Relaxed structures: F-43m AlP(110) on Fm-3m CaF2(110)

3 cells of AlP(110) on 3 of CaF2(110), with [1-1-2] along [1-1-2]; the film is strained by −0.7% and −0.7% in the plane and +0.5% along its normal. The learned potential PET-MAD placed the film on the substrate, for up to three pairs of terminations. DFT then relaxed up to 6 Å on each side of the interface, with the rest of the substrate held and the rest of the film rigid, and the same atoms of each slab alone.

The interface (30 Al, 30 Ca, 60 F and 30 P atoms), relaxed in r2SCAN+rVV10:
150
Lattice="3.8374 5.4269 0 -7.6747 5.4269 0 0 0 51.2" pbc="T T F"
F 0.003 1.426 6.8
F -3.834 4 6.808
F 0.003 4 6.808
F -3.835 6.853 6.8
F 0.003 6.853 6.8
F -3.834 9.427 6.808
Ca -1.916 2.713 6.988
Ca -5.753 8.14 6.988
Ca -1.916 8.14 6.988
Ca -7.673 5.427 8.659
Ca -3.836 5.427 8.659
Ca 0.001 5.427 8.659
F -5.754 4.078 8.764
F -1.916 4.078 8.764
F 1.921 4.078 8.764
F -5.754 6.775 8.762
F -1.917 6.775 8.762
F 1.921 6.775 8.762
F 0.001 1.355 10.646
F -3.836 4.071 10.647
F 0.001 4.071 10.647
F -3.836 6.782 10.646
F 0.001 6.782 10.646
F -3.836 9.498 10.647
Ca -1.918 2.713 10.681
Ca 1.919 2.713 10.681
Ca -1.918 8.14 10.681
Ca 0 0 12.575
F -1.919 1.357 12.575
F -5.756 4.07 12.575
F -1.919 4.07 12.575
F 1.919 4.07 12.575
Ca -3.837 5.427 12.575
Ca 0 5.427 12.575
F -5.756 6.784 12.575
F -1.919 6.784 12.575
F 0 1.357 14.494
Ca -1.919 2.713 14.494
Ca 1.919 2.713 14.494
F -3.837 4.07 14.494
F 0 4.07 14.494
F -3.837 6.784 14.494
F 0 6.784 14.494
Ca -1.919 8.14 14.494
F -3.837 9.497 14.494
Ca 0 0 16.413
F -1.919 1.357 16.413
F -5.756 4.07 16.413
F -1.919 4.07 16.413
F 1.919 4.07 16.413
Ca -3.837 5.427 16.413
Ca 0 5.427 16.413
F -5.756 6.784 16.413
F -1.919 6.784 16.413
F 0 1.357 18.332
Ca -1.919 2.713 18.332
Ca 1.919 2.713 18.332
F -3.837 4.07 18.332
F 0 4.07 18.332
F -3.837 6.784 18.332
F 0 6.784 18.332
Ca -1.919 8.14 18.332
F -3.837 9.497 18.332
F -1.97 1.394 20.246
F -5.758 4.077 20.189
F -1.934 4.105 20.212
F 1.94 4.075 20.221
Ca -3.846 5.433 20.252
Ca 0.029 5.404 20.274
Ca 3.814 5.421 20.254
F -5.774 6.782 20.317
F -1.862 6.775 20.263
F 0.026 3.938 22.043
F -3.743 9.393 22.041
Ca -1.949 2.829 22.096
F -3.945 4.004 22.058
Ca -1.891 8.089 22.133
Ca -5.737 8.106 22.215
F -0.255 1.275 22.267
F -3.706 6.713 22.266
F 0.083 6.746 22.444
F -1.971 4.623 23.513
F 1.989 4.393 23.65
F -5.812 6.575 23.856
Ca -3.722 10.668 23.967
Ca -4.017 5.267 24.093
F -1.944 9.307 24.055
Ca 0.043 5.188 24.193
F -0.086 3.178 25.236
F -1.197 6.711 25.33
P 2.316 5.999 26.497
P -4.071 7.791 26.484
P -2.82 4.246 26.596
Al -0.942 2.852 26.724
Al -2.133 6.494 26.806
Al -3.729 9.925 27.219
Al 1.131 5.588 28.547
Al -5.259 7.41 28.506
P 0.473 3.322 28.568
Al -3.937 3.795 28.576
P -0.763 6.968 28.637
P -5.887 5.14 28.656
Al -0.771 2.884 30.539
P 2.398 6.04 30.519
P -4.009 7.842 30.51
P -2.704 4.238 30.551
Al -2.058 6.502 30.556
Al -3.354 10.109 30.589
P 0.497 3.332 32.488
Al -3.972 3.789 32.489
P -5.899 5.141 32.488
Al 1.144 5.597 32.489
P -0.782 6.95 32.488
Al -5.251 7.406 32.489
Al -0.774 2.884 34.43
P -2.701 4.237 34.429
P 2.415 6.046 34.429
Al -2.054 6.502 34.43
P -3.98 7.855 34.429
Al -3.333 10.12 34.43
P 0.497 3.332 36.371
Al -3.972 3.789 36.371
P -5.899 5.141 36.371
Al 1.144 5.597 36.371
P -0.782 6.95 36.371
Al -5.251 7.406 36.371
Al -0.774 2.884 38.313
P -2.701 4.237 38.312
P 2.415 6.046 38.312
Al -2.054 6.502 38.313
P -3.98 7.855 38.312
Al -3.333 10.12 38.313
Al -3.987 3.783 40.227
Al 1.129 5.592 40.227
Al -5.266 7.401 40.227
P 0.473 3.324 40.269
P -5.922 5.133 40.269
P -0.806 6.942 40.269
P -2.702 4.233 42.172
P 2.415 6.042 42.172
P -3.981 7.851 42.172
Al -0.771 2.881 42.27
Al -2.05 6.499 42.27
Al -3.329 10.117 42.27
Al -4.359 3.651 43.695
Al 0.758 5.46 43.695
Al -5.638 7.269 43.695
P 0.354 3.281 44.309
P -6.042 5.09 44.309
P -0.925 6.898 44.309

The strained slab of F-43m AlP(110) alone (30 Al and 30 P atoms), relaxed in r2SCAN+rVV10:
60
Lattice="3.8374 5.4269 0 -7.6747 5.4269 0 0 0 32" pbc="T T F"
P -2.847 4.199 7.077
P 2.27 6.008 7.077
P -4.126 7.817 7.077
Al -1.151 2.763 7.688
Al -2.431 6.38 7.688
Al -3.709 9.999 7.688
Al -3.967 3.802 9.117
Al 1.149 5.611 9.117
Al -5.246 7.42 9.117
P 0.495 3.345 9.222
P -5.9 5.154 9.221
P -0.784 6.963 9.221
P -2.732 4.239 11.124
P 2.385 6.048 11.124
P -4.011 7.857 11.124
Al -0.793 2.889 11.168
Al -2.072 6.507 11.168
Al -3.351 10.125 11.167
P 0.491 3.342 13.089
Al -3.978 3.798 13.089
P -5.904 5.151 13.089
Al 1.139 5.607 13.089
P -0.788 6.96 13.089
Al -5.257 7.416 13.089
Al -0.78 2.894 15.031
P -2.707 4.247 15.03
P 2.41 6.056 15.03
Al -2.059 6.512 15.031
P -3.986 7.864 15.03
Al -3.338 10.129 15.031
P 0.491 3.342 16.972
Al -3.978 3.798 16.972
P -5.904 5.151 16.972
Al 1.139 5.607 16.972
P -0.788 6.96 16.972
Al -5.257 7.416 16.972
Al -0.78 2.894 18.913
P -2.707 4.247 18.913
P 2.41 6.056 18.913
Al -2.059 6.512 18.913
P -3.986 7.864 18.913
Al -3.338 10.129 18.913
Al -3.992 3.792 20.828
Al 1.124 5.601 20.828
Al -5.272 7.41 20.828
P 0.468 3.334 20.869
P -5.928 5.143 20.869
P -0.811 6.952 20.869
P -2.707 4.243 22.772
P 2.409 6.052 22.772
P -3.986 7.861 22.772
Al -0.776 2.891 22.871
Al -2.055 6.509 22.871
Al -3.334 10.126 22.871
Al -4.364 3.661 24.295
Al 0.752 5.47 24.295
Al -5.643 7.279 24.295
P 0.349 3.29 24.91
P -6.047 5.099 24.91
P -0.93 6.908 24.91
